Relaxed structures: Ta3Nb on amorphous HfO2

The learned potential PET-MAD made the oxide and the electrode by melting and quenching. DFT then relaxed the atoms toward forces of 0.1 eV/Å.

A periodic stack of oxide and electrode (Hf42Nb17O84Ta50), relaxed in r2SCAN:
193
Lattice="10.5 0 0 0 10.5 0 0 0 26.7018" pbc="T T T"
O 3.92 3.467 0.119
Hf 8.024 0.17 0.437
Hf 1.113 1.07 0.44
O 7.713 4.722 0.38
Hf 6.157 3.087 0.688
Hf 0.184 7.928 0.67
O 8.827 8.799 0.786
O 1.178 9.706 1.181
O 9.659 0.98 1.253
O 1.712 4.899 1.607
O 7.096 6.9 1.699
O 1.789 7.339 1.752
O 3.981 9.659 1.758
O 6.866 9.844 1.922
O 5.555 1.658 2.011
O 1.343 2.089 2.324
O 7.756 2.895 2.283
O 5.729 4.304 2.313
O 9.898 7.285 2.535
Hf 9.699 2.582 2.577
Hf 7.62 5.06 2.584
O 9.669 4.6 2.695
Hf 8.104 8.283 2.896
Hf 2.329 8.947 2.871
Hf 0.831 5.87 3.111
Hf 5.386 10.288 3.285
Hf 5.661 2.76 3.746
O 1.468 10.445 3.92
O 4.088 1.239 3.968
O 7.863 6.516 4.01
Hf 2.375 2.296 4.075
O 3.959 8.943 4.101
O 1.756 7.409 4.258
O 6.453 8.755 4.301
O 9.386 1.894 4.352
O 1.435 4.208 4.364
O 9.031 9.5 4.352
O 4.007 3.663 4.512
O 6.714 0.984 4.589
O 7.248 4.036 4.639
Hf 10.48 0.305 5.174
O 10.27 5.934 5.314
Hf 4.695 7.891 5.612
O 1.193 1.994 5.689
Hf 8.288 5.692 5.778
O 5.322 6.039 5.771
Hf 7.806 2.312 5.928
Hf 7.553 9.54 5.929
Hf 1.07 7.468 6.165
O 5.8 2.682 6.341
Hf 0.794 4.103 6.291
Hf 4.63 4.287 6.387
O 8.052 7.628 6.423
O 9.192 3.776 6.453
O 0.396 9.341 6.497
O 8.838 0.605 6.582
O 3.036 7.832 6.7
O 5.646 9.155 6.762
O 2.774 3.83 7.032
O 1.33 5.825 7.337
Nb 5.945 2.282 8.501
Nb 8.158 7.398 8.513
Ta 8.757 4.182 8.565
Nb 0.341 9.322 8.61
Ta 8.275 0.667 8.661
Ta 6.014 9.465 8.705
Nb 2.504 7.989 8.814
Ta 0.111 6.15 8.909
Ta 3.185 3.459 8.993
Ta 6.081 4.961 9.507
Ta 3.547 0.716 9.604
Ta 0.218 1.795 9.608
Ta 8.95 8.995 10.648
Ta 3.976 8.588 10.825
Ta 6.525 0.413 10.938
Ta 7.781 3.001 10.854
Ta 3.634 5.619 10.933
Ta 6.407 7.524 10.871
Nb 0.153 4.187 11.068
Ta 8.564 5.843 11.076
Ta 1.403 9.962 11.125
Ta 4.906 2.83 11.163
Ta 1.008 7.171 11.194
Ta 2.127 2.308 11.522
Nb 9.621 1.222 12.033
Nb 4.104 0.255 12.342
Nb 5.998 4.931 12.454
Ta 10.101 8.975 13.23
Ta 4.966 7.54 13.347
Nb 2.248 8.177 13.439
Nb 7.181 9.607 13.355
Ta 6.552 1.932 13.475
Ta 8.552 4.009 13.552
Ta 10.425 5.996 13.585
Ta 7.789 6.872 13.608
Ta 2.877 5.383 13.662
Ta 1.623 0.522 13.79
Ta 3.721 2.69 13.909
Ta 0.91 3.274 13.85
Ta 9.562 1.121 14.782
Ta 4.287 10.174 14.874
Ta 5.582 5.104 15.265
Ta 3.546 7.359 15.81
Ta 6.223 7.939 15.815
Nb 9.069 8.722 15.763
Ta 7.015 0.226 15.881
Nb 0.89 6.614 15.958
Ta 7.703 2.983 16.101
Ta 4.99 2.171 16.233
Ta 10.47 3.717 16.281
Ta 8.416 5.798 16.252
Ta 1.387 9.422 16.301
Ta 2.164 1.538 16.445
Ta 3.011 4.429 16.777
Nb 9.589 0.871 17.517
Ta 4.31 10.032 17.519
Ta 5.927 4.221 17.956
Ta 7.103 9.089 18.096
Nb 10.013 8.312 18.234
Nb 4.932 6.692 18.271
Ta 6.808 1.411 18.439
Nb 0.488 5.526 18.493
Nb 2.426 7.377 18.466
Ta 8.854 3.62 18.629
Ta 1.2 2.781 18.72
Ta 3.971 2.181 18.918
O 7.312 5.037 19.326
Hf 1.684 10.244 19.333
O 8.351 8.397 19.54
Ta 3.064 4.772 19.707
O 5.822 7.407 20.079
O 2.2 1.499 20.22
O 9.715 6.152 20.243
O 2.311 8.355 20.449
O 10.489 9.445 20.375
Hf 8.605 10.346 20.436
O 7.109 1.435 20.551
Hf 7.676 6.69 20.654
Hf 6.703 3.48 20.78
O 8.77 3.582 20.801
O 4.573 2.294 20.949
Hf 0.087 4.285 21.143
Hf 0.495 7.578 21.127
Hf 4.235 7.952 21.336
O 6.992 9.545 21.409
O 4.153 9.853 21.51
O 2.689 4.305 21.672
Hf 5.588 0.643 21.79
O 6.792 5.318 21.85
Hf 2.708 2.189 22.11
O 8.728 7.523 22.252
O 0.644 2.733 22.354
O 0.619 5.879 22.502
O 9.012 0.225 22.555
O 6.721 2.833 22.831
O 1.728 0.486 22.961
O 3.082 7.334 23.004
O 0.495 8.405 23.025
O 5.764 7.921 23.109
O 4.198 1.508 23.307
Hf 7.552 9.066 23.362
Hf 10.364 1.268 23.507
Hf 2.453 5.32 23.508
O 4.562 5.318 23.45
O 6.306 0.167 23.591
Hf 6.453 4.738 23.743
Hf 9.972 6.808 24.187
Hf 1.726 9.354 24.245
O 2.626 3.376 24.331
O 8.483 5.176 24.292
O 9.148 2.591 24.403
Hf 7.253 1.69 24.543
Hf 4.619 7.201 24.648
O 8.326 7.838 24.788
O 0.659 5.101 24.946
O 3.506 8.947 25.141
O 0.546 0.312 25.236
Hf 4.05 2.228 25.176
O 5.924 3.238 25.173
O 8.162 10.417 25.173
O 6.101 5.978 25.354
O 0.752 7.992 25.426
O 3.059 6.003 25.451
Hf 9.391 4.14 25.815
O 5.675 0.946 26.099
O 5.831 8.356 26.13
O 2.998 0.857 26.259
Hf 7.507 6.877 26.445
O 7.847 2.198 26.516
Hf 2.189 4.485 26.515
O 9.567 6.311 26.459
O 0.514 3.059 26.599
Hf 4.571 9.849 26.595

A periodic stack of oxide and electrode (Hf42Nb17O84Ta50), relaxed in r2SCAN:
193
Lattice="10.5 0 0 0 10.5 0 0 0 26.0323" pbc="T T T"
O 9.872 10.31 0.024
Hf 2.951 1.73 0.102
O 3.773 3.73 0.218
O 6.412 4.527 0.199
O 8.584 2.936 0.55
O 4.606 8.215 0.724
Hf 6.595 2.467 0.83
O 9.984 5.075 0.899
Hf 6.039 6.596 1.108
O 2.022 8.115 1.139
Hf 5.453 10.094 1.071
O 4.707 1.661 1.274
O 7.095 8.592 1.293
O 2.179 0.363 1.417
Hf 0.022 3.158 1.536
O 4.042 5.936 1.638
O 9.936 7.79 1.613
Hf 0.452 9.706 1.686
Hf 0.83 6.378 1.771
O 2.245 2.769 2.018
O 7.73 5.94 2.142
Hf 3.987 3.884 2.316
O 10.455 1.334 2.438
O 6.77 0.942 2.524
O 6.042 3.738 2.511
Hf 3.654 7.88 2.673
O 9.126 9.76 2.726
O 4.492 9.841 2.841
O 0.648 4.565 2.94
O 5.638 7.264 3.084
Hf 8.236 7.895 3.053
O 8.891 3.154 3.419
O 2.005 6.875 3.372
Hf 8.59 1.014 3.52
Hf 2.266 1.152 3.465
O 1.291 9.78 3.605
Hf 7.406 4.559 3.83
O 4.171 2.279 3.899
O 3.439 4.705 4.139
Hf 5.347 0.547 4.262
O 7.191 9.081 4.417
O 9.776 7.601 4.463
O 7.452 6.477 4.631
Hf 0.055 3.833 4.743
O 3.865 7.997 4.718
O 1.183 2.138 4.857
O 3.375 0.268 4.981
O 7.11 1.232 5.06
O 9.469 0.335 5.229
O 6.254 3.852 5.233
Hf 5.801 7.703 5.238
Hf 2.751 6.379 5.277
Hf 0.353 9.258 5.316
Hf 4.391 3.662 5.63
O 8.848 4.64 5.599
O 0.999 5.337 5.583
O 5.517 9.813 6.009
O 4.71 5.894 6.065
Hf 8.857 6.717 6.229
O 1.559 7.903 6.173
Hf 7.703 10.258 6.341
O 9.22 8.759 6.586
O 1.467 10.473 6.788
O 4.466 1.928 6.851
O 7.03 7.438 6.903
Hf 3.625 0.007 6.985
Ta 0.686 1.992 7.028
Ta 9.005 3.722 7.513
Ta 1.373 4.701 7.496
Ta 4.12 5.617 8.023
Ta 1.785 7.396 8.104
Nb 6.246 2.374 8.183
Nb 3.104 2.691 8.531
Nb 9.551 8.811 8.603
Ta 8.827 1.156 8.863
Ta 1.151 0.196 9.017
Nb 7.123 7.371 8.964
Ta 10.03 6.01 9.3
Ta 6.13 0.029 9.444
Ta 3.996 8.143 9.446
Nb 0.235 3.198 9.773
Ta 7.696 4.15 9.884
Ta 2.491 5.342 10.203
Ta 3.352 0.131 10.552
Ta 4.873 3.016 10.571
Nb 5.297 5.932 10.678
Ta 1.124 8.226 10.662
Ta 8.684 9.259 10.884
Ta 7.703 1.436 11.298
Ta 5.894 8.739 11.38
Ta 8.313 6.535 11.484
Ta 0.16 0.743 11.634
Ta 2.25 2.637 11.663
Ta 0.699 5.463 12.172
Nb 5.154 0.822 12.385
Ta 6.7 3.991 12.386
Ta 3.151 7.605 12.572
Ta 9.465 3.245 12.67
Ta 3.625 4.856 13.02
Nb 6.079 6.699 13.169
Ta 0.332 8.288 13.169
Ta 2.475 0.17 13.385
Ta 7.983 9.16 13.421
Nb 9.032 5.822 14.011
Ta 7.215 1.693 14.129
Ta 4.276 2.55 14.189
Nb 1.237 3.24 14.306
Ta 5.139 9.172 14.278
Ta 10.269 0.483 14.397
Ta 6.505 4.57 15.01
Ta 1.407 6.032 15.078
Ta 4.242 6.601 15.257
Nb 9.743 8.201 15.521
Ta 2.228 8.836 15.479
Ta 7.041 7.38 15.625
Ta 9.396 2.824 15.817
Nb 4.538 0.54 15.997
Ta 7.572 10.366 16.049
Ta 1.813 1.402 16.265
Nb 3.612 4.045 16.348
Ta 8.913 5.496 16.736
Ta 6.594 2.684 16.881
Ta 4.992 8.564 17.155
Nb 10.363 10.257 17.248
Ta 1 4.219 17.583
Ta 5.914 5.597 17.641
Ta 2.84 6.599 17.602
Ta 8.139 8.406 17.873
O 5.048 3.721 18.032
Nb 0.331 7.266 17.972
Ta 2.48 9.686 18.062
Nb 4.005 1.93 18.328
Nb 8.72 1.596 18.4
Ta 6.246 0.372 18.511
O 2.902 0.503 19.512
O 1.261 3.662 19.612
Hf 8.437 5.928 19.577
O 7.401 7.661 19.598
O 6.568 5.074 19.663
Hf 1.123 1.651 19.785
O 5.447 9.466 19.856
Hf 6.266 3.098 19.99
O 10.181 7.075 20.003
O 9.72 1.54 20.335
O 4.334 2.579 20.52
Hf 0.959 5.55 20.623
Hf 4.413 0.414 20.928
O 9.473 4.817 20.994
O 2.999 5.566 21.045
Hf 6.786 8.654 21.186
O 8.683 9.496 21.324
O 3.206 9.198 21.538
O 2.136 1.548 21.657
O 7.4 2.845 21.678
Hf 8.393 0.969 21.757
O 6.404 0.098 22.012
Hf 3.13 3.53 21.977
O 1.122 7.187 22.085
O 8.029 7.186 22.234
O 5.338 7.482 22.248
Hf 3.214 7.219 22.258
O 1.218 4.301 22.421
Hf 9.909 8.259 22.388
O 4.875 4.215 22.613
Hf 8.789 4.055 22.654
O 0.357 10.133 22.887
O 4.242 0.815 22.962
O 9.621 2.291 23.024
Hf 2.444 10.312 23.105
Hf 6.648 6.892 23.73
O 7.292 4.903 23.809
O 8.319 0.326 23.87
O 2.942 5.875 23.874
O 2.987 3.155 24.028
O 2.856 8.467 24.033
Hf 5.972 0.474 24.095
O 9.832 4.783 24.283
O 9.494 8.195 24.273
O 6.568 8.89 24.322
Hf 10.277 0.957 24.427
Hf 1.41 4.483 24.45
Hf 4.924 4.19 24.582
O 1.78 0.68 24.764
O 5.973 2.428 24.806
O 5.092 6.328 25.056
O 4.405 0.118 25.412
Hf 3.169 7.191 25.547
Hf 8.229 9.085 25.547
O 7.665 6.877 25.598
O 0.816 2.792 25.688
Hf 8.408 4.968 25.785
O 6.986 0.419 26.029
O 1.695 5.838 26.02

A periodic stack of oxide and electrode (Hf42Nb17O84Ta50), relaxed in r2SCAN:
193
Lattice="10.5 0 0 0 10.5 0 0 0 25.9798" pbc="T T T"
Hf 1.03 1.057 0.401
Hf 7.45 4.27 0.427
O 2.947 7.936 0.406
O 0.553 9.608 0.395
O 9.208 1.06 0.463
Hf 4.655 6.174 0.523
O 7.278 9.602 0.556
O 9.21 7.793 0.724
O 6.777 6.093 0.784
O 5.403 1.592 1.142
Hf 3.826 3.193 1.076
Hf 0.919 7.799 1.247
O 1.786 3.571 1.616
O 5.247 7.861 1.608
O 2.504 0.367 1.712
Hf 7.325 7.885 1.653
Hf 4.008 9.528 1.731
O 4.393 4.958 2.104
O 7.282 3.225 2.18
Hf 9.043 1.914 2.327
O 0.431 1.341 2.41
O 9.636 3.896 2.355
O 0.93 6.337 2.744
O 2.509 8.598 2.915
O 7.697 0.639 2.993
O 10.456 8.755 2.993
O 4.112 2.697 3.092
Hf 5.912 1.701 3.192
O 8.056 6.372 3.282
O 4.841 10.364 3.371
Hf 0.89 4.128 3.45
O 7.195 8.689 3.481
Hf 1.21 10.347 3.547
Hf 8.15 4.39 4.04
Hf 4.515 4.491 4.122
Hf 9.92 7.126 4.131
O 2.572 5.02 4.166
O 4.945 6.484 4.162
Hf 2.736 7.042 4.26
O 8.868 2.547 4.46
O 6.26 3.441 4.477
O 9.987 5.121 4.639
O 10.048 0.212 4.743
Hf 7.962 10.088 4.794
O 1.039 2.689 4.886
O 2.579 0.358 4.976
Hf 6.683 7.234 4.967
O 6.293 0.98 5.143
O 1.045 7.343 5.337
O 3.703 8.361 5.427
O 8.751 8.152 5.457
Hf 4.578 10.184 5.501
O 7.327 5.421 5.679
O 3.948 3.485 5.872
O 6.329 9.086 5.851
Hf 9.744 1.811 6.169
Hf 2.476 2.082 6.223
Hf 5.929 2.672 6.648
O 8.583 0.084 6.802
O 4.325 1.235 6.785
O 7.975 2.491 7.004
Ta 3.891 7.365 7.191
Ta 1.291 6.654 7.28
O 0.918 1.712 7.424
Ta 3.584 4.678 7.549
Ta 6.384 5.67 7.544
Nb 8.872 8.537 7.702
Nb 6.245 8.466 7.94
Ta 0.927 3.9 8.204
Ta 7.548 0.834 8.501
Ta 8.469 3.587 8.752
Ta 4.527 0.986 8.869
Nb 9.966 6.311 9.287
Ta 3.382 8.931 9.282
Ta 1.619 1.106 9.363
Ta 5.846 3.668 9.507
Ta 0.608 8.963 9.49
Ta 2.189 6.193 9.827
Ta 4.837 6.434 9.822
Ta 7.433 6.45 9.999
Ta 3.118 3.293 10.109
Nb 8.562 9.226 10.35
Ta 9.61 1.558 10.478
Ta 5.832 9.457 10.712
Ta 0.373 4.141 10.909
Ta 6.923 1.632 11.196
Ta 3.245 0.051 11.537
Ta 8.218 4.327 11.64
Ta 1.223 7.818 11.938
Ta 3.924 7.749 12.1
Ta 2.81 5.126 12.262
Ta 5.567 4.826 12.372
Ta 0.317 10.364 12.357
Nb 1.767 2.314 12.535
Ta 4.501 2.338 12.492
Nb 6.754 7.448 12.473
Nb 9.294 7.156 12.836
Ta 8.146 10.106 12.94
Ta 9.436 2.297 13.225
Ta 5.369 9.839 13.595
Nb 0.235 4.638 13.787
Ta 6.829 2.018 14.018
Ta 7.656 5.298 14.301
Nb 2.652 9.393 14.305
Ta 3.007 3.984 14.625
Ta 1.929 6.718 14.571
Nb 4.887 6.675 14.569
Ta 0.03 8.945 14.912
Ta 3.869 1.186 15.135
Ta 7.363 8.509 15.234
Ta 0.999 1.96 15.292
Ta 5.49 3.873 15.478
Ta 9.02 0.525 15.62
Nb 9.555 6.597 15.918
Ta 8.794 3.361 15.966
Ta 4.52 8.748 16.343
Ta 6.33 0.896 16.577
Nb 1.063 4.657 16.551
Ta 1.637 10.375 16.946
Ta 3.842 5.634 17.047
Ta 6.724 6.483 16.958
Nb 3.391 2.813 17.231
Ta 1.359 7.636 17.208
Nb 8.838 9.104 17.692
Nb 6.737 3.885 17.918
Nb 0.265 2.423 18.039
Ta 9.215 4.928 18.215
Ta 8.254 1.532 18.278
Nb 6.112 9.047 18.39
O 1.354 0.579 18.921
O 3.73 5.536 19.148
O 1.393 7.274 19.216
O 3.779 2.229 19.314
Hf 1.74 5.246 19.31
O 9.291 8.484 19.677
Hf 5.54 6.082 19.832
Hf 0.759 9.144 19.778
O 6.05 3.916 19.854
O 1.159 3.224 20.057
O 4.997 8.055 20.061
O 7.831 1.648 20.326
Hf 5.609 1.917 20.297
O 9.792 5.056 20.32
Hf 2.284 1.549 20.455
O 6.038 10.361 20.498
Hf 8.225 10.05 20.664
Hf 7.965 3.807 20.848
O 2.352 9.824 21.033
Hf 9.179 6.95 21.124
O 7.309 5.802 21.278
Hf 4.4 9.481 21.299
O 2.067 5.331 21.428
O 10.155 10.355 21.393
O 0.4 7.922 21.532
O 4.062 1.158 21.624
O 7.744 8.28 21.794
O 6.434 2.885 22.019
Hf 0.549 4.067 22.037
O 4.812 6.073 21.988
O 1.674 2.261 22.354
O 9.28 3.045 22.475
O 9.698 5.843 22.809
Hf 0.857 9.371 22.878
Hf 6.439 7.012 23.014
O 5.118 8.813 22.995
Hf 3.12 5.72 23.089
O 2.375 7.649 23.347
O 3.938 3.768 23.368
Hf 3.224 1.784 23.614
Hf 5.887 3.579 23.777
O 1.404 4.611 23.792
O 2.64 10.26 23.766
O 7.03 5.239 23.979
O 5.178 1.584 24.137
O 10.16 8.344 24.106
O 7.902 0.298 24.215
O 0.01 0.375 24.23
Hf 9.205 1.943 24.216
O 4.723 6.79 24.516
O 7.692 7.754 24.485
Hf 3.674 8.626 24.528
Hf 9.275 6.517 24.637
O 7.407 2.659 25.07
O 0.223 2.699 25.324
Hf 9.093 9.537 25.403
Hf 6.29 0.653 25.534
O 2.748 2.071 25.568
O 9.23 4.755 25.666
Hf 1.079 4.49 25.806
O 0.631 6.44 25.771
O 4.681 9.911 25.772
O 5.403 4.086 25.877
O 3.047 4.992 25.859

A periodic stack of oxide and electrode (Hf42Nb17O84Ta50), relaxed in r2SCAN:
193
Lattice="10.5 0 0 0 10.5 0 0 0 25.8453" pbc="T T T"
Hf 3.249 3.869 0.113
Hf 3.132 9.133 0.074
Hf 8.19 9.29 0.147
Hf 8.058 4.17 0.286
Hf 5.442 6.553 0.396
O 9.842 8.048 0.377
O 1.5 4.897 0.706
O 6.814 0.341 1.095
O 4.739 2.872 1.149
O 1.565 10.295 1.11
O 6.703 8.261 1.153
O 4.179 0.178 1.281
O 2.087 2.408 1.303
O 1.794 7.548 1.331
O 10.069 2.122 1.649
O 9.494 4.866 1.554
O 4.152 5.387 1.581
O 6.885 5.53 1.59
O 4.189 8.043 1.555
O 7.367 3.027 1.931
O 9.133 9.847 1.992
Hf 8.319 1.224 2.339
Hf 0.67 3.845 2.29
Hf 0.293 8.642 2.306
Hf 5.563 9.549 2.39
Hf 5.473 4.027 2.749
Hf 2.483 0.905 2.789
Hf 3.228 6.855 3.019
Hf 8.407 5.673 3.188
O 9.928 7.096 3.271
O 1.858 5.181 3.403
O 6.812 0.076 3.613
O 0.999 10.274 3.595
O 1.682 2.564 3.839
O 3.904 10.316 3.767
O 4.39 5.462 4.016
O 1.794 7.879 4.003
O 5.082 7.974 3.96
O 9.838 4.479 4.051
O 6.842 4.747 4.117
O 8.901 1.637 4.16
O 4.524 2.931 4.16
O 7.747 6.996 4.728
Hf 2.903 3.955 5.033
Hf 0.653 6.095 4.995
Hf 5.896 6.249 5.263
Hf 7.549 0.678 5.464
Hf 10.055 2.693 5.471
Hf 4.632 9.389 5.498
Hf 0.909 9.669 5.552
O 2.556 5.928 5.733
O 9.225 9.941 5.678
O 7.263 2.685 5.91
O 0.959 4.086 5.944
O 0.037 7.819 5.959
O 5.352 0.74 6.103
O 0.56 1.077 6.155
O 6.648 9.193 6.152
Hf 8.433 8.154 6.319
O 2.785 9.666 6.407
Hf 5.321 2.771 6.521
O 4.894 4.802 6.476
O 4.663 7.51 6.481
O 3.172 2.634 6.661
Ta 3.302 6.235 7.613
Ta 9.6 0.597 7.687
Nb 3.754 0.718 7.8
Ta 8.014 2.853 7.855
Ta 0.161 4.543 7.859
Ta 0.29 7.281 8.008
Nb 6.636 10.49 8.1
Ta 5.918 7.799 8.157
Ta 8.289 5.938 8.374
Ta 5.723 4.963 8.531
Ta 2.424 8.794 8.461
Ta 2.653 3 8.786
Ta 8.705 8.737 9.299
Ta 5.431 2.134 9.521
Ta 1.827 5.501 9.832
Nb 0.615 0.305 9.986
Nb 10.222 3.147 10.142
Ta 4.121 7.385 10.333
Ta 8.14 1.099 10.36
Ta 3.356 10.467 10.526
Ta 7.468 4.076 10.566
Ta 6.862 6.829 10.741
Nb 6.074 9.759 10.68
Ta 4.288 4.383 10.811
Ta 9.732 6.066 10.914
Ta 1.153 8.107 10.879
Ta 2.271 2.473 11.661
Ta 9.024 9.035 12.09
Nb 5.845 2.369 12.254
Ta 9.932 1.532 12.45
Nb 2.485 5.831 12.51
Ta 1.397 10.11 12.586
Ta 5.503 5.362 13.048
Ta 3.501 8.242 12.999
Ta 6.232 8.39 13.022
Nb 8.281 3.569 13.07
Ta 4.126 0.582 13.344
Ta 8.158 6.249 13.336
Ta 0.488 4.262 13.361
Ta 7.428 0.415 13.574
Ta 0.401 7.49 13.73
Ta 3.599 3.58 14.128
Ta 1.456 1.669 14.348
Ta 9.968 10.136 14.703
Ta 6.054 2.174 15.218
Ta 2.309 9.404 15.162
Ta 5.274 6.966 15.308
Ta 8.019 8.134 15.258
Ta 9.158 2.5 15.418
Ta 2.438 6.203 15.415
Ta 5.41 9.719 15.425
Nb 9.924 5.452 15.591
Ta 7.099 4.797 15.7
Ta 3.462 1.313 16.21
Ta 1.479 3.661 16.306
Ta 8.052 0.175 16.649
Nb 0.224 8.137 16.65
Nb 0.704 0.792 16.975
Nb 4.161 3.679 17.271
Ta 3.353 8.56 17.588
Ta 6.383 8.226 17.726
Nb 5.634 0.622 17.77
Nb 8.526 6.343 17.796
Ta 6.938 3.072 17.863
Nb 9.628 3.696 17.903
Nb 1.612 6.066 18.116
Nb 4.606 6.133 18.075
O 10.282 7.368 18.776
Hf 2.958 1.192 19.103
O 0.927 0.804 19.164
Hf 0.861 9.181 19.354
O 3.607 3.065 19.456
O 2.881 9.484 19.536
O 4.875 0.473 19.725
O 6.797 8.612 19.783
O 9.783 3.065 19.902
O 6.71 3.496 19.925
O 8.443 5.637 19.954
O 4.804 5.715 20.1
O 9.571 9.857 20.075
O 1.429 5.568 20.274
Hf 6.588 6.56 20.498
Hf 4.745 9.077 20.46
O 7.956 1.189 20.625
Hf 3.159 4.568 20.671
Hf 10.233 6.546 20.703
Hf 10.084 1.249 20.842
Hf 5.967 1.773 20.842
Hf 8.305 3.802 21.158
O 0.841 8.178 21.348
Hf 8.014 9.573 21.271
O 8.58 7.612 21.746
O 1.402 0.596 21.77
O 6.113 10.261 21.809
O 4.198 1.775 21.861
O 5.729 7.759 21.942
O 1.753 3.432 22.098
O 9.651 5.216 22.199
O 7.014 5.28 22.244
O 4.293 4.511 22.311
O 3.604 9.187 22.287
O 9.558 2.594 22.431
O 6.916 2.708 22.536
O 9.117 0.061 22.648
Hf 1.728 9.313 22.794
Hf 2.67 1.899 23.031
Hf 0.338 4.128 23.547
Hf 8.173 6.468 23.473
Hf 5.625 4.128 23.604
Hf 5.539 9.143 23.555
Hf 8.322 1.579 23.862
O 1.482 5.656 23.958
O 1.683 0.379 24.265
O 7.458 8.188 24.267
O 6.782 0.175 24.407
O 4.205 2.61 24.454
O 1.763 8.277 24.596
O 4.249 10.384 24.637
O 1.626 2.896 24.687
O 6.924 5.454 24.835
O 9.531 5.716 24.758
O 9.473 3.077 24.913
O 4.645 7.908 24.924
O 4.478 5.155 24.997
O 6.865 2.744 25.101
O 9.327 0.484 25.361
Hf 0.785 6.626 25.555
Hf 5.396 1.288 25.689
Hf 0.669 1.363 25.815
